Relaxed structures from a DFT study of these cases:
- W on Ga's site with added H near the interface of amorphous Al2O3 on amorphous InGa3Zn2O8
- W on Ga's site near the interface of amorphous Al2O3 on amorphous InGa3Zn2O8

They can include metastable forms and reference structures, such as a clean host or a free molecule. Learned potentials proposed many of the starting structures, and made any amorphous part.

A periodic cell (Al52Ga29HIn10O158WZn20, charge +2, net moment 2 μB), relaxed in HSE06:
271
Lattice="11 0 0 0 11 0 0 0 25.3497" pbc="T T T"
Ga 8.396 3.983 0.157
O 7.831 9.327 0.203
O 0.278 9.961 0.247
In 2.477 3.887 0.259
Zn 3.531 0.882 0.537
Zn 7.362 0.217 0.736
O 5.916 7.082 0.791
Ga 5.518 5.092 0.898
Ga 9.569 9.139 0.941
O 3.684 5.45 0.984
Ga 3.177 7.239 0.986
O 8.936 5.55 1.075
O 5.755 3.12 1.161
O 1.409 7.783 1.216
In 10.938 6.217 1.271
O 8.982 2.874 1.474
O 3.39 10.216 1.525
O 0.272 1.036 1.648
Zn 10.966 2.938 1.575
O 2.946 2.407 1.668
Zn 1.531 9.956 1.792
O 8.861 10.563 2.109
O 6.095 0.406 2.396
O 0.614 4.533 2.443
O 9.888 7.871 2.436
O 3.917 7.758 2.62
Ga 6.091 2.257 2.693
O 5.968 5.43 2.743
Zn 8.361 6.449 2.741
Ga 5.668 7.285 2.671
Ga 4.399 10.56 2.957
Ga 10.191 0.456 3.079
Zn 8.944 3.64 3.193
O 7.236 7.947 3.235
Ga 2.922 2.206 3.465
O 0.465 9.971 3.459
In 7.402 9.901 3.722
O 1.123 6.768 3.923
Ga 10.996 8.183 3.89
O 3.143 0.464 3.988
O 7.332 2.631 3.972
O 4.72 2.712 3.95
O 9.988 2.062 4.074
Zn 4.852 4.79 4.116
Ga 1.2 4.847 4.163
O 8.923 5.261 4.159
O 5.384 9.755 4.234
Zn 3.008 7.115 4.265
O 1.743 2.91 4.609
O 8.899 10.884 4.711
O 3.068 5.118 4.766
Zn 1.691 10.637 4.91
Ga 8.351 1.626 5.175
O 4.827 7.196 5.199
O 2.666 8.894 5.405
Zn 0.085 2.46 5.727
Ga 5.541 2.55 5.672
Ga 4.592 8.94 5.653
O 6.036 4.39 5.791
O 10.778 8.358 5.77
O 0.504 4.613 5.898
In 8.11 4.772 5.95
O 0.302 0.309 6.097
O 6.673 1.163 6.112
O 7.52 9.422 6.4
O 8.868 2.862 6.493
In 2.519 4.013 6.597
In 9.605 9.936 6.586
Zn 5.144 6.041 6.662
Ga 1.425 8.361 6.718
O 4.074 2.49 6.803
Zn 10.813 6.042 7.012
O 4.785 9.982 7.125
O 8.979 5.951 7.357
O 1.527 6.746 7.513
O 1.168 2.57 7.562
H 7.287 6.962 7.581
W 6.717 10.626 7.583
Zn 1.298 0.561 7.719
O 6.35 6.973 7.821
O 3.874 5.156 7.871
O 8.646 0.411 7.963
O 1.769 9.645 7.964
Ga 4.377 1.805 8.477
In 8.025 2.389 8.473
Ga 3.541 9.73 8.509
O 9.861 9.254 8.612
O 6.116 1.311 8.721
O 6.983 4.188 8.729
O 3.183 0.519 8.93
Zn 2.837 6.636 8.971
Ga 5.244 4.576 9.117
Ga 0.305 2.855 9.173
Zn 8.681 5.338 9.218
O 4.043 8.161 9.161
O 6.566 9.812 9.411
O 0.146 0.921 9.544
O 9.598 3.433 9.475
Ga 9.521 10.834 9.672
O 4.315 3.101 9.779
In 6.017 7.787 9.774
O 1.543 4.006 9.931
O 10.429 6.386 9.938
Ga 9.571 7.998 9.921
O 7.967 7.055 10.131
Zn 1.743 0.188 10.345
O 4.989 5.928 10.271
O 8.325 1.115 10.49
Zn 6.465 0.397 10.593
O 2.268 6.781 10.915
Ga 2.925 3.313 10.959
O 9.737 9.479 11.114
O 2.716 9.797 11.155
In 0.61 5.411 11.27
O 2.323 1.677 11.556
In 9.158 2.582 11.74
Ga 4.098 6.343 11.834
O 5.3 0.936 12.034
Zn 7.722 6.307 11.971
Ga 2.11 8.331 12.02
O 10.906 3.576 12.104
O 5.905 7.356 12.111
O 8.119 4.443 12.169
O 3.405 4.584 12.193
Zn 3.623 0.081 12.403
O 10.268 1.028 12.89
Ga 1.047 1.392 12.928
Ga 9.767 9.084 12.93
O 3.426 7.552 13.108
O 8.389 7.831 13.102
O 0.548 8.291 13.052
Ga 6.141 1.745 13.445
O 0.575 5.636 13.353
Ga 6.621 8.354 13.546
O 2.013 10.925 13.53
O 7.986 2.039 13.61
O 5.953 3.572 13.675
O 6.522 10.135 13.838
Al 0.107 4.028 13.896
Zn 4.107 4.048 13.855
Al 7.771 4.009 13.859
O 1.329 2.739 14.062
Al 0.672 7.041 14.348
O 9.672 9.999 14.517
Ga 9.4 0.909 14.642
O 9.473 3.952 14.612
O 7.44 5.562 14.777
Al 3.716 7.491 14.936
O 4.178 5.68 15.032
O 5.755 7.592 15.079
O 5.469 1.343 15.173
O 3.405 9.286 15.178
Al 2.04 10.419 15.207
O 2.062 6.781 15.334
O 10.3 7.252 15.38
Al 6.44 10.849 15.416
O 3.266 3.403 15.564
Al 5.846 5.763 15.649
Al 8.727 6.471 15.726
Al 1.449 2.483 15.849
O 10.526 1.883 15.925
O 0.787 4.269 15.855
Al 2.498 5.098 15.874
O 8.037 0.371 15.964
Al 9.945 8.957 16.011
O 2.276 0.928 16.064
O 8.26 8.187 16.128
O 0.692 9.598 16.056
Al 4.771 2.676 16.218
Al 9.806 3.546 16.408
O 5.815 4.099 16.502
O 5.749 9.756 16.578
Al 6.609 8.178 16.764
Al 4.089 9.323 16.826
O 8.999 5.165 16.928
O 8.118 2.851 16.985
O 4.058 7.593 17.012
O 6.702 6.34 17.185
Al 7.346 4.401 17.371
Al 8.002 1.202 17.526
O 2.588 5.265 17.615
O 4.329 1.907 17.695
O 2.901 10.167 17.672
O 1.576 2.55 17.778
Al 1.161 9.581 17.791
Al 2.703 0.994 17.93
O 10.231 9.089 18.108
O 10.36 3.461 18.231
Al 2.885 6.929 18.152
O 1.432 7.916 18.268
O 6.574 0.582 18.357
Al 1.248 4.301 18.384
O 9.412 0.809 18.507
Al 10.969 1.787 18.538
O 6.898 8.483 18.495
O 0.938 0.19 18.575
O 0.181 5.681 18.701
Al 9.514 5.023 19.019
Al 7.308 6.793 18.953
Al 10.8 7.399 19.006
O 7.567 4.73 19.099
O 9.049 6.823 19.115
Al 5.16 1.495 19.221
Al 9.521 10.236 19.341
Al 6.428 10.004 19.405
O 4.756 9.303 19.607
O 3.417 0.886 19.69
O 3.55 6.75 19.751
O 6.005 2.837 20.141
O 2.01 4.191 20.057
O 6.024 6.383 20.105
O 0.541 1.882 20.245
O 8.028 10.068 20.219
Al 1.066 0.124 20.455
Al 6.189 4.638 20.508
O 5.723 0.38 20.625
Al 4.963 7.788 20.604
O 2.161 9.688 20.596
O 0.221 7.459 20.727
Al 3.838 10.409 20.675
O 9.78 4.696 20.785
Al 3.037 5.455 20.806
O 10.517 10.297 20.753
Al 1.423 2.988 21.231
O 4.46 4.574 21.413
Al 6.599 1.705 21.461
Al 1.79 8.109 21.542
O 6.316 8.559 21.544
Al 0.162 5.771 21.567
O 8.287 2.19 21.939
O 1.92 6.24 21.893
O 3.678 8.149 21.885
Al 7.694 9.495 21.862
O 7.226 4.777 22.011
Al 8.815 3.945 22.07
O 1.079 0.374 22.244
O 2.803 2.386 22.203
O 0.604 4.002 22.36
O 3.973 10.857 22.504
Al 4.23 3.318 22.635
Al 10.704 10.151 22.56
O 9.189 9.01 22.691
O 5.705 2.368 22.836
O 7.152 10.997 22.833
Al 2.55 0.791 22.994
O 10.218 6.026 23.035
O 0.878 8.814 23.043
Al 6.657 5.706 23.41
Al 8.457 1.219 23.459
Al 4.243 7.857 23.499
Al 5.438 10.71 23.523
O 5.108 6.378 23.559
Al 9.409 7.455 23.557
O 10.011 0.455 23.824
O 9.264 3.779 23.837
O 7.713 7.045 23.914
Al 0.002 4.261 23.962
O 5.446 9.055 24.148
O 4.117 3.396 24.395
O 2.088 0.677 24.647
O 2.898 7.986 24.644
Al 5.806 2.51 24.733
O 6.695 4.507 24.786
Al 1.065 8.434 24.793
O 5.215 0.776 24.92
O 7.559 1.793 24.858
O 0.511 2.753 24.979
Al 6.716 8.108 24.958
Al 0.365 0.855 25.132
O 0.981 5.259 25.055
O 10.286 7.78 25.062

A periodic cell (Al52Ga30In10O158Zn20), relaxed in r2SCAN:
270
Lattice="11 0 0 0 11 0 0 0 25.3497" pbc="T T T"
Ga 8.368 4.045 0.22
O 7.825 9.354 0.192
In 2.44 3.938 0.3
O 0.29 9.999 0.252
Zn 3.502 0.9 0.538
O 5.867 7.128 0.829
Zn 7.403 0.225 0.863
Ga 5.488 5.135 0.924
O 3.65 5.501 1.02
Ga 3.154 7.302 1.021
Ga 9.547 9.181 0.986
O 8.879 5.62 1.148
O 5.702 3.171 1.161
O 1.38 7.802 1.237
In 10.906 6.254 1.304
O 3.349 10.171 1.416
O 2.93 2.422 1.642
O 8.953 2.958 1.555
O 0.319 1.061 1.715
Zn 10.913 2.945 1.683
Zn 1.5 10.07 1.844
O 8.924 10.649 2.018
O 5.971 0.411 2.3
O 0.656 4.553 2.434
O 9.857 7.884 2.481
Ga 6.018 2.219 2.652
Ga 5.633 7.326 2.733
O 3.883 7.826 2.654
O 5.931 5.468 2.77
Zn 8.342 6.498 2.865
Ga 4.364 10.516 2.86
Ga 10.136 0.473 3.121
Zn 8.807 3.757 3.29
O 7.198 8.014 3.278
Ga 2.852 2.158 3.428
O 0.422 9.983 3.478
O 3.015 0.389 3.846
O 4.642 2.643 3.913
O 7.27 2.625 3.895
O 1.092 6.782 3.946
Ga 10.967 8.211 3.94
O 9.947 2.13 4.075
Zn 4.826 4.688 4.07
Ga 1.223 4.857 4.165
O 8.729 5.325 4.346
Zn 2.963 7.167 4.29
O 5.227 9.802 4.265
In 7.266 9.75 4.338
O 1.727 2.884 4.614
O 3.075 5.144 4.75
O 8.912 10.915 4.694
Zn 1.619 10.684 4.934
Ga 8.298 1.687 5.149
O 4.769 7.336 5.211
O 2.548 8.945 5.467
Ga 5.496 2.437 5.624
Ga 4.427 9.059 5.734
Zn 10.977 2.525 5.751
O 5.885 4.278 5.763
O 10.732 8.395 5.81
O 0.516 4.585 5.883
O 6.66 1.056 5.957
O 0.24 0.347 6.102
In 7.834 4.99 6.228
O 7.462 9.362 6.43
O 8.758 2.936 6.487
Zn 4.809 6.025 6.523
In 2.51 3.891 6.573
In 9.535 9.956 6.627
O 4.028 2.351 6.764
Ga 1.346 8.434 6.84
Zn 10.852 5.991 7.005
O 4.769 10.255 7.055
O 9.108 5.896 7.518
Ga 6.639 10.667 7.532
O 1.125 2.531 7.572
O 1.464 6.806 7.578
Zn 1.256 0.575 7.711
O 6.293 6.135 7.726
O 3.732 5.075 7.837
O 8.684 0.369 7.982
O 1.798 9.751 8.041
Ga 4.47 1.834 8.473
In 8.08 2.32 8.465
O 4.093 8.083 8.531
Ga 3.63 9.814 8.496
O 6.185 1.233 8.628
O 9.939 9.201 8.612
Ga 5.417 4.762 8.935
Zn 2.879 6.587 8.946
O 7.125 4.049 9.045
O 3.321 0.555 9.068
In 6.122 7.702 9.119
Ga 0.373 2.811 9.237
Zn 8.72 5.258 9.316
O 6.474 9.745 9.272
O 0.192 0.883 9.615
O 9.669 3.332 9.553
O 4.477 3.211 9.691
Ga 9.546 10.793 9.673
O 1.627 3.992 9.911
Ga 9.552 7.954 9.904
O 4.955 6.109 10.132
O 10.32 6.314 10.139
O 7.897 7.105 10.071
Zn 1.813 0.144 10.322
Zn 6.467 0.276 10.483
O 8.326 1.018 10.521
O 2.264 6.812 10.837
Ga 3.086 3.331 10.864
O 9.762 9.44 11.105
O 2.84 9.743 11.084
In 0.718 5.382 11.272
O 2.428 1.71 11.518
In 9.194 2.555 11.678
Ga 4.313 6.335 11.845
Zn 7.763 6.257 11.864
O 5.368 0.898 11.979
Ga 2.165 8.302 11.972
O 10.99 3.518 12.103
O 3.494 4.61 12.138
O 8.21 4.417 12.169
Zn 3.671 0.094 12.337
O 6.005 6.969 12.412
Ga 1.09 1.456 12.835
O 10.315 1.015 12.872
Ga 9.81 9.055 12.907
O 3.49 7.547 13.061
O 8.482 7.752 13.095
O 0.62 8.303 13.057
Ga 6.183 1.745 13.378
O 0.635 5.617 13.366
O 2.045 10.948 13.452
O 8.026 2.029 13.614
Ga 6.715 8.225 13.587
O 5.984 3.566 13.654
Zn 4.127 4.045 13.818
Al 7.814 4.003 13.844
O 6.569 10.02 13.814
Al 0.143 4.012 13.878
O 1.365 2.727 14.068
Al 0.716 7.042 14.337
O 9.694 9.979 14.496
Ga 9.441 0.895 14.61
O 9.518 3.954 14.617
O 7.475 5.533 14.804
Al 3.757 7.486 14.888
O 4.204 5.666 15.021
O 5.503 1.31 15.114
O 5.774 7.574 15.136
O 3.418 9.282 15.149
Al 2.051 10.423 15.127
O 2.107 6.787 15.328
O 10.35 7.244 15.388
Al 6.475 10.809 15.354
O 3.303 3.39 15.545
Al 5.87 5.746 15.648
Al 8.778 6.45 15.707
Al 1.488 2.467 15.842
O 8.063 0.347 15.942
O 10.556 1.867 15.935
O 0.829 4.258 15.882
Al 2.54 5.094 15.867
O 2.309 0.904 16.04
Al 9.965 8.954 16
O 0.72 9.608 16.031
O 8.277 8.161 16.113
Al 4.813 2.646 16.173
Al 9.836 3.539 16.405
O 5.838 4.077 16.494
O 5.772 9.765 16.563
Al 6.618 8.168 16.762
Al 4.106 9.331 16.792
O 9.028 5.161 16.939
O 8.141 2.845 16.975
O 4.087 7.609 17.032
O 6.709 6.32 17.209
Al 7.363 4.399 17.371
Al 8.021 1.188 17.498
O 2.627 5.265 17.616
O 4.365 1.892 17.662
O 2.941 10.164 17.686
O 1.612 2.538 17.771
Al 1.194 9.589 17.765
Al 2.736 0.989 17.916
O 10.238 9.092 18.088
O 10.386 3.453 18.227
Al 2.908 6.939 18.152
O 1.447 7.922 18.246
O 6.596 0.588 18.35
Al 1.261 4.303 18.36
O 9.422 0.797 18.499
Al 10.986 1.776 18.52
O 6.923 8.497 18.487
O 0.958 0.186 18.564
O 0.191 5.691 18.662
Al 9.528 5.026 19.011
Al 7.317 6.799 18.953
Al 10.816 7.405 18.986
O 7.585 4.726 19.105
O 9.061 6.832 19.119
Al 5.182 1.513 19.212
Al 9.516 10.223 19.34
Al 6.438 10.019 19.388
O 4.78 9.307 19.636
O 3.438 0.905 19.677
O 3.535 6.768 19.77
O 6.014 2.854 20.14
O 1.98 4.206 20.063
O 6.022 6.395 20.094
O 0.539 1.883 20.234
O 8.023 10.065 20.231
Al 1.065 0.125 20.451
Al 6.192 4.652 20.512
O 5.734 0.399 20.621
Al 4.964 7.792 20.633
O 2.172 9.701 20.592
O 0.242 7.47 20.708
Al 3.849 10.433 20.674
O 9.792 4.699 20.776
Al 3.015 5.467 20.814
O 10.518 10.294 20.75
Al 1.388 3.001 21.241
O 4.451 4.595 21.398
Al 6.596 1.726 21.486
Al 0.14 5.797 21.589
Al 1.788 8.127 21.558
O 6.321 8.533 21.591
O 1.903 6.238 21.923
O 3.668 8.154 21.904
Al 7.676 9.514 21.884
O 8.283 2.221 21.979
O 7.226 4.814 22.017
Al 8.821 3.988 22.099
O 1.076 0.393 22.235
O 2.792 2.414 22.194
O 0.557 3.992 22.394
O 3.965 10.876 22.495
Al 4.208 3.363 22.648
Al 10.694 10.181 22.575
O 9.176 9.046 22.706
O 7.122 0.027 22.84
O 5.697 2.432 22.838
Al 2.544 0.82 22.997
O 10.137 6.075 22.998
O 0.87 8.836 23.051
Al 6.644 5.733 23.426
Al 8.431 1.237 23.51
Al 4.223 7.859 23.525
O 5.075 6.369 23.558
Al 9.37 7.495 23.589
Al 5.411 10.723 23.55
O 10.001 0.484 23.834
O 9.23 3.824 23.884
Al 10.982 4.21 24.017
O 7.677 7.077 23.951
O 5.418 9.068 24.17
O 4.082 3.461 24.399
O 2.06 0.729 24.639
Al 5.778 2.546 24.75
O 2.87 7.995 24.65
O 6.682 4.548 24.806
Al 1.049 8.47 24.823
O 5.135 0.838 24.875
O 7.524 1.803 24.907
O 0.456 2.759 25.041
O 0.928 5.29 25.049
Al 6.695 8.145 25.009
O 10.264 7.816 25.084
Al 0.351 0.874 25.18
